Relaxed point defects in In2IBr (Amm2)

Each is one defect in a periodic cell, named by the atoms that it adds and removes. Nearby atoms may have rearranged, and its site needn't be the most stable one. Unless it was free, the lattice is the bulk crystal's, which may come from another functional.

One interstitial H atom (Br12HI12In24, charge +1), loosely relaxed in r2SCAN+rVV10:
49
Lattice="0 0 -12.3684 9.2415 -7.0736 -6.1842 -9.2415 -7.0736 -6.1842" pbc="T T T"
Br -2.302 -11.879 -20.387
Br 2.303 -11.881 -20.386
In -4.831 -8.962 -19.793
In 4.835 -8.963 -19.789
In 0.001 -8.819 -19.81
In 0.001 -13.872 -19.743
In -2.417 -9.851 -17.848
In 2.414 -9.849 -17.847
I -0.004 -11.945 -16.654
I -4.529 -7.308 -16.582
I -0.001 -7.282 -16.618
I 4.531 -7.313 -16.579
Br -2.32 -4.689 -14.263
Br 2.327 -4.685 -14.265
Br -2.118 -9.563 -14.131
Br 2.124 -9.564 -14.138
In -0.001 -11.014 -14.028
In -4.586 -6.617 -13.527
In 4.589 -6.611 -13.522
In 0.006 -6.549 -13.538
In -0.001 -1.921 -13.527
H 0.003 -12.209 -12.756
In -6.9 -7.494 -11.277
In 6.899 -7.499 -11.279
In -2.298 -7.364 -11.213
In 2.304 -7.362 -11.206
In -2.356 -12.144 -11.134
In 2.354 -12.139 -11.127
In -2.309 -2.664 -11.126
In 2.31 -2.661 -11.128
I -4.579 -9.588 -10.467
I 0.001 -9.614 -10.52
I 4.582 -9.594 -10.463
I -4.662 -4.817 -10.46
I 4.66 -4.81 -10.46
I 0.004 -4.839 -10.436
I -0.002 -0.169 -10.405
Br -6.936 -7.072 -8.12
Br 6.933 -7.075 -8.117
Br -2.38 -7.044 -8.111
Br 2.388 -7.047 -8.106
Br -2.297 -2.43 -8.02
Br 2.298 -2.425 -8.023
In -4.484 -4.459 -7.33
In 4.489 -4.452 -7.333
In 0.003 -4.346 -7.327
In -2.253 -5.098 -4.94
In 2.26 -5.103 -4.944
I 0.001 -2.521 -4.265

One interstitial H atom (Br12HI12In24, charge -1), loosely relaxed in r2SCAN+rVV10:
49
Lattice="0 0 -12.3684 9.2415 -7.0736 -6.1842 -9.2415 -7.0736 -6.1842" pbc="T T T"
Br 2.218 -11.967 -20.4
Br -2.302 -11.836 -20.263
In 5.181 -9.011 -19.876
In -4.479 -8.878 -19.754
In -0.095 -8.882 -19.774
In -0.04 -13.985 -19.632
In 2.51 -9.8 -18.02
In -2.294 -9.78 -17.435
I 0.063 -11.813 -16.709
I -4.602 -7.196 -16.695
I 0.084 -7.219 -16.718
I 4.646 -7.274 -16.573
Br -2.261 -9.386 -14.283
Br -2.207 -4.919 -14.256
Br 2.346 -9.422 -14.191
Br 2.442 -4.906 -14.215
In -0.623 -2.372 -13.802
In 0.009 -11.337 -13.555
In -4.871 -6.89 -13.594
In 0.251 -6.905 -13.61
In 4.762 -6.813 -13.379
In 2.047 -2.687 -12.003
In -2.289 -7.316 -11.438
In 2.238 -12.158 -11.244
In 2.342 -7.298 -11.065
In -2.31 -12.012 -10.973
In -6.887 -7.243 -11.023
In -2.278 -2.48 -10.991
In 6.965 -7.604 -10.568
I -4.544 -4.756 -10.585
I 0.016 -4.765 -10.598
I 4.536 -4.672 -10.584
I 4.42 -9.707 -10.469
I 0.036 -9.5 -10.455
I -0.021 -0.168 -10.494
I -4.607 -9.475 -10.448
Br -2.264 -6.97 -8.166
Br -6.859 -6.993 -8.073
Br 2.341 -7.041 -8.078
Br -2.264 -2.417 -8.018
Br 2.216 -2.2 -8.035
Br 6.736 -6.338 -7.798
In -4.738 -4.345 -7.413
In 0.146 -4.321 -7.438
In 4.597 -4.156 -7.438
In 2.47 -5.118 -5.141
In -2.277 -5.019 -5.015
I 0.317 -2.632 -4.344
H -2.237 -1.901 -2.573

One interstitial H atom (Br12HI12In24, atomic moments summing to 0.7 μB), loosely relaxed in r2SCAN+rVV10:
49
Lattice="0 0 -12.3684 9.2415 -7.0736 -6.1842 -9.2415 -7.0736 -6.1842" pbc="T T T"
Br -2.329 -11.923 -20.48
Br 2.33 -11.925 -20.477
In -0.001 -13.833 -19.798
In -4.33 -9.114 -19.683
In -0.002 -9.088 -19.675
In 4.335 -9.104 -19.691
In -2.298 -9.898 -17.262
In 2.297 -9.895 -17.269
I -4.585 -7.299 -16.654
I 4.583 -7.295 -16.657
I 0 -12.065 -16.565
I -0.001 -7.28 -16.619
Br -2.279 -4.831 -14.265
Br 2.272 -4.828 -14.271
Br -2.305 -9.548 -14.207
Br 2.304 -9.545 -14.211
In -4.586 -6.723 -13.576
In 4.585 -6.715 -13.578
In -0.002 -6.75 -13.507
In 0.002 -11.363 -13.428
H 0.028 -2.146 -13.041
In 2.035 -2.746 -11.97
In -2.056 -2.76 -11.943
In -6.875 -7.517 -11.393
In 6.868 -7.508 -11.389
In -2.39 -12.172 -11.19
In 2.387 -12.176 -11.186
In -2.313 -7.419 -11.172
In 2.309 -7.413 -11.173
I -4.469 -4.783 -10.536
I 0.002 -4.75 -10.471
I 4.464 -4.781 -10.54
I -0.001 -0.197 -10.5
I -4.602 -9.634 -10.443
I 0 -9.636 -10.434
I 4.597 -9.63 -10.445
Br -6.424 -7.092 -8.051
Br -2.216 -7.106 -8.071
Br 2.213 -7.103 -8.072
Br 6.413 -7.071 -8.063
Br -2.262 -2.288 -7.936
Br 2.252 -2.287 -7.925
In -4.515 -4.325 -7.427
In 4.507 -4.33 -7.431
In -0.008 -4.136 -7.305
In -2.294 -5.093 -5.028
In 2.287 -5.089 -5.032
I -0.004 -2.393 -4.086
In -0.006 -0.43 -1.611
